Relaxed point defects in Lu2CdO4 (Fd-3m)

Each is one defect in a periodic cell, named by the atoms that it adds and removes. Nearby atoms may have rearranged, and its site needn't be the most stable one. Unless it was free, the lattice is the bulk crystal's, which may come from another functional.

One O vacancy (Cd12Lu24O47), loosely relaxed in r2SCAN:
83
Lattice="9.356 -4.678 4.678 9.356 4.678 -4.678 4.678 9.356 4.678" pbc="T T T"
O 9.518 4.843 -2.44
Lu 11.708 4.601 -2.336
O 11.819 2.458 -2.229
Cd 12.544 7.867 -1.493
Cd 8.196 3.519 -1.158
O 4.559 2.46 -0.139
O 13.918 2.458 -0.116
O 11.811 4.541 -0.133
O 9.22 7.139 -0.126
O 13.936 11.839 -0.1
Lu 0.011 0.007 0.006
Lu 9.351 0.001 -0.002
Lu 11.706 2.329 0.011
Lu 4.682 4.678 0.027
Lu 14.033 4.702 -0.007
Lu 7.005 7.036 0.031
Lu 9.38 9.358 -0.005
Lu 11.716 11.67 -0.008
O 11.579 0.118 0.117
O 9.488 2.223 0.117
O 6.906 4.812 0.118
O 16.256 4.792 0.126
O 14.162 6.888 0.114
O 11.569 9.485 0.127
O 2.244 0.163 0.156
Cd 15.193 10.491 1.149
Cd 5.834 1.175 1.171
Cd 15.201 1.162 1.16
Cd 10.528 5.851 1.151
O 9.49 0.118 2.22
O 11.586 2.222 2.217
O 4.812 4.803 2.217
O 14.143 4.804 2.217
O 6.907 6.906 2.237
O 16.246 6.909 2.216
O 9.472 9.493 2.22
O 18.85 9.471 2.226
O 11.593 11.589 2.219
Lu 14.066 -2.317 2.322
Lu 11.711 0.019 2.329
Lu 9.358 2.342 2.34
Lu 18.635 2.356 2.348
Lu 7.006 4.672 2.346
Lu 14.015 7.036 2.301
Lu 11.698 9.355 2.32
O 7.147 2.455 2.449
Lu 16.353 4.708 2.352
Lu 4.681 6.988 2.36
O 11.82 -2.219 2.46
O 4.557 -0.14 2.452
O 13.922 -0.108 2.461
O 16.494 2.464 2.463
O 9.248 4.559 2.459
O 18.572 4.56 2.454
O 11.801 7.139 2.461
O 13.914 9.246 2.466
Cd 8.197 -1.153 3.517
Cd 12.872 3.515 3.514
Cd 8.208 8.194 3.516
Cd 17.546 8.183 3.501
O 11.816 -0.122 4.541
O 13.912 7.142 4.549
Lu 11.712 -2.327 4.602
O 9.243 2.454 4.558
O 7.157 4.558 4.561
O 16.494 4.57 4.562
O 11.812 9.241 4.561
O 21.195 9.245 4.566
Lu 6.997 2.344 4.666
Lu 9.369 4.672 4.679
Lu 11.696 7.024 4.676
O 9.519 -2.438 4.836
O 14.151 2.227 4.81
O 11.588 4.803 4.805
O 9.478 6.897 4.811
O 18.844 6.907 4.791
Cd 15.188 5.848 5.828
Cd 10.531 1.158 5.853
O 11.595 6.897 6.907
Lu 11.715 4.672 7.017
Lu 9.387 7.001 7.03
O 11.824 2.462 7.136
O 13.936 4.564 7.156

One O vacancy (Cd12Lu24O47, charge +1, atomic moments summing to 0.4 μB), loosely relaxed in r2SCAN:
83
Lattice="9.356 -4.678 4.678 9.356 4.678 -4.678 4.678 9.356 4.678" pbc="T T T"
Lu 11.69 4.538 -2.357
O 9.514 4.835 -2.448
O 11.818 2.436 -2.227
Cd 8.192 3.512 -1.153
Cd 12.804 8.127 -1.233
O 11.804 4.565 -0.157
O 4.536 2.447 -0.129
O 13.915 2.471 -0.116
O 9.231 7.128 -0.149
O 13.929 11.83 -0.108
Lu 9.359 0.004 0.001
Lu 11.704 2.338 0.021
Lu 4.678 4.667 0.017
Lu 14.026 4.697 -0.014
Lu 6.997 7.026 0.03
Lu 9.373 9.349 -0.01
Lu 11.707 11.69 -0.004
O 11.587 0.127 0.125
O 2.235 0.153 0.149
O 9.489 2.225 0.117
O 6.897 4.802 0.12
O 16.247 4.798 0.119
O 14.151 6.913 0.107
O 11.591 9.473 0.115
Cd 15.192 10.487 1.148
Cd 5.842 1.171 1.167
Cd 15.176 1.153 1.15
Cd 10.524 5.849 1.16
O 9.488 0.12 2.223
O 11.585 2.226 2.221
O 4.801 4.793 2.235
O 14.143 4.81 2.209
O 6.906 6.904 2.23
O 16.247 6.905 2.216
O 9.475 9.484 2.211
O 18.849 9.475 2.227
O 11.587 11.587 2.218
Lu 11.705 0.028 2.336
Lu 9.355 2.342 2.338
Lu 18.571 2.332 2.33
Lu 7.027 4.677 2.34
Lu 16.349 4.709 2.342
Lu 14.02 7.032 2.327
Lu 11.695 9.361 2.344
Lu 4.718 -2.353 2.355
O 11.814 -2.222 2.435
O 4.534 -0.12 2.445
O 18.587 4.532 2.446
Lu 4.686 7.008 2.351
O 13.917 -0.118 2.467
O 7.14 2.459 2.453
O 16.468 2.456 2.456
O 9.245 4.56 2.46
O 11.805 7.144 2.455
O 13.912 9.243 2.461
Cd 8.192 -1.149 3.511
Cd 12.875 3.517 3.514
Cd 8.214 8.186 3.511
Cd 17.545 8.188 3.503
Lu 11.692 -2.353 4.539
O 13.914 7.143 4.549
O 11.81 -0.152 4.562
O 9.242 2.456 4.558
O 7.148 4.555 4.556
O 16.5 4.558 4.552
O 11.817 9.241 4.561
O 21.187 9.243 4.563
Lu 9.357 -4.675 4.676
Lu 7.021 2.339 4.672
Lu 9.366 4.677 4.681
Lu 11.696 7.021 4.675
O 9.515 -2.444 4.833
O 14.147 2.215 4.81
O 11.587 4.802 4.801
O 9.479 6.9 4.813
O 18.844 6.896 4.785
Cd 10.526 1.163 5.848
Cd 15.184 5.835 5.809
O 11.596 6.896 6.906
Lu 11.712 4.67 7.008
Lu 18.743 7.029 6.992
O 11.826 2.454 7.138
O 13.935 4.562 7.149

One O vacancy (Cd26Lu52O103, charge +2), relaxed in r2SCAN:
181
Lattice="14.034 0 -4.678 4.678 -14.034 0 0 4.678 -14.034" pbc="T T T"
Cd 15.121 -8.23 -17.584
O 11.581 -7.142 -16.505
O 14.14 -4.558 -16.498
O 9.468 0.117 -16.51
O 11.575 2.223 -16.489
Lu 16.334 -4.639 -16.359
Lu 14.011 -2.336 -16.387
Lu 11.681 -0.003 -16.372
Lu 9.348 2.332 -16.379
O 13.899 -9.487 -16.251
O 16.391 -6.908 -16.257
O 11.8 -2.223 -16.268
O 13.897 -0.128 -16.251
Cd 12.867 -5.856 -15.208
Cd 8.191 -1.165 -15.212
Cd 12.848 3.49 -15.176
Lu 6.977 -7.059 -14.302
O 11.806 -9.48 -14.153
O 9.162 -6.934 -14.157
O 7.105 -4.876 -14.152
O 16.502 -4.803 -14.156
O 4.56 -2.231 -14.154
O 13.9 -2.235 -14.164
O 2.462 -0.137 -14.162
O 11.802 -0.137 -14.157
O 9.233 2.454 -14.16
Lu 11.68 -2.358 -14.057
Lu 14.028 -9.363 -14.035
Lu 16.341 -7.006 -13.986
Lu 9.333 -4.706 -14.029
Lu 4.678 -0.01 -14.038
Lu 14.021 -0.015 -14.033
Lu 7.018 2.332 -14.042
O 6.904 -9.206 -13.881
O 16.253 -9.225 -13.919
O 4.831 -7.133 -13.881
O 14.146 -7.138 -13.904
O 11.551 -4.584 -13.928
O 9.455 -2.488 -13.926
O 6.897 0.114 -13.922
O 4.793 2.215 -13.9
O 14.167 2.212 -13.924
Cd 10.516 -8.198 -12.873
Cd 5.839 -3.522 -12.873
Cd 15.193 -3.512 -12.87
Cd 1.129 1.085 -12.905
Cd 10.526 1.169 -12.874
O 4.832 -9.206 -11.809
O 14.152 -9.247 -11.815
O 16.245 -7.142 -11.804
O 9.49 -4.554 -11.826
O 2.207 -2.455 -11.817
O 11.578 -2.469 -11.834
O 4.808 0.109 -11.812
O 14.145 0.116 -11.816
O 6.909 2.207 -11.816
Lu 6.978 -9.625 -11.735
Lu 16.37 -9.367 -11.694
Lu 4.41 -7.06 -11.735
Lu 14.02 -7.037 -11.682
Lu 11.726 -4.684 -11.721
Lu 9.365 -2.319 -11.717
Lu 7.03 -0.019 -11.712
Lu 4.728 2.304 -11.681
Lu 14.026 2.336 -11.703
O 9.162 -9.476 -11.607
O 11.8 -6.909 -11.574
O 4.556 -4.876 -11.61
O 13.918 -4.811 -11.575
O 7.138 -2.239 -11.583
O 9.244 -0.125 -11.577
O 2.456 2.355 -11.583
O 11.812 2.453 -11.583
Cd 12.873 -10.537 -10.521
Cd 3.504 -1.171 -10.531
Cd 12.859 -1.181 -10.535
Cd 8.607 -5.429 -10.105
O 7.103 -9.481 -9.55
O 4.56 -6.932 -9.551
O 16.491 -9.484 -9.479
O 13.913 -6.902 -9.468
O 11.777 -4.811 -9.487
O 9.225 -2.26 -9.486
O 7.138 -0.118 -9.487
O 4.557 2.466 -9.477
Lu 16.369 -11.704 -9.364
Lu 9.331 -9.352 -9.379
Lu 4.685 -4.704 -9.382
Lu 14.021 -4.68 -9.353
Lu 6.993 -2.311 -9.356
Lu 9.36 -0.016 -9.356
O 11.549 -9.252 -9.257
Lu 11.72 -7.042 -9.346
O 4.785 -2.486 -9.259
Lu 2.354 2.297 -9.314
O 14.154 -11.835 -9.244
O 9.485 -7.149 -9.222
O 6.887 -4.547 -9.227
O 14.147 -2.463 -9.23
O 2.214 0.103 -9.233
O 11.578 0.107 -9.231
Cd 5.839 -8.197 -8.197
Cd 15.207 -8.199 -8.185
Cd 10.56 -3.478 -8.152
Cd 5.842 1.156 -8.187
O 9.452 -9.252 -7.161
O 4.785 -4.582 -7.163
O 6.895 -11.829 -7.131
O 16.26 -11.814 -7.137
O 11.568 -7.16 -7.134
O 14.145 -4.555 -7.135
O 6.877 -2.459 -7.143
O 9.482 0.11 -7.138
Lu 14.034 -11.697 -7.031
Lu 11.678 -9.383 -7.033
Lu 9.354 -7.044 -6.986
Lu 6.994 -4.671 -6.992
Lu 4.653 -2.357 -7.034
Lu 14.042 -2.342 -7.017
Lu 2.325 -0.026 -7.011
Lu 11.694 0.005 -7.017
O 11.814 -11.594 -6.912
O 4.558 -9.477 -6.906
O 13.9 -9.482 -6.91
O 7.128 -6.898 -6.913
O 16.491 -6.907 -6.9
O 9.225 -4.812 -6.935
O 2.443 -2.236 -6.898
O 11.83 -2.208 -6.882
O 4.548 -0.137 -6.911
O 13.928 -0.108 -6.882
Cd 17.527 -10.5 -5.865
Cd 12.856 -5.859 -5.854
Cd 8.178 -1.178 -5.857
Cd 8.181 -10.533 -5.846
Cd 3.5 -5.846 -5.839
O 4.55 -11.575 -4.812
O 13.908 -11.575 -4.815
O 11.801 -9.489 -4.812
O 9.226 -6.9 -4.793
O 7.135 -4.793 -4.799
O 4.554 -2.234 -4.813
O 13.929 -2.206 -4.783
O 2.462 -0.139 -4.804
O 11.83 -0.108 -4.784
Lu 11.701 -11.711 -4.701
Lu 4.673 -9.359 -4.685
Lu 14.021 -9.357 -4.692
Lu 7 -7.007 -4.693
Lu 16.372 -7.027 -4.687
Lu 9.357 -4.677 -4.691
Lu 2.34 -2.355 -4.678
Lu 11.695 -2.343 -4.67
Lu 4.68 -0.016 -4.691
Lu 14.022 -0.014 -4.69
O 9.479 -11.823 -4.573
O 6.899 -9.229 -4.566
O 4.79 -7.14 -4.56
O 14.152 -7.141 -4.567
O 2.202 -4.568 -4.558
O 11.574 -4.556 -4.565
O 9.482 -2.459 -4.568
O 6.896 0.108 -4.56
O 16.249 -9.249 -4.546
Cd 5.807 -12.908 -3.59
Cd 10.526 -8.194 -3.519
Cd 5.837 -3.51 -3.506
O 4.812 -9.244 -2.46
O 6.896 -7.129 -2.467
O 2.223 -2.461 -2.452
O 4.788 0.13 -2.464
Lu 9.398 -11.683 -2.379
Lu 7.031 -9.31 -2.371
O 7.129 -11.581 -2.321
Lu 4.671 -7.019 -2.342
Lu 2.334 -4.689 -2.343
Lu 7.009 -0.012 -2.34
O 9.234 -9.48 -2.211
O 4.553 -4.804 -2.22
O 7.13 -2.225 -2.222
Cd 3.537 -1.189 -1.184
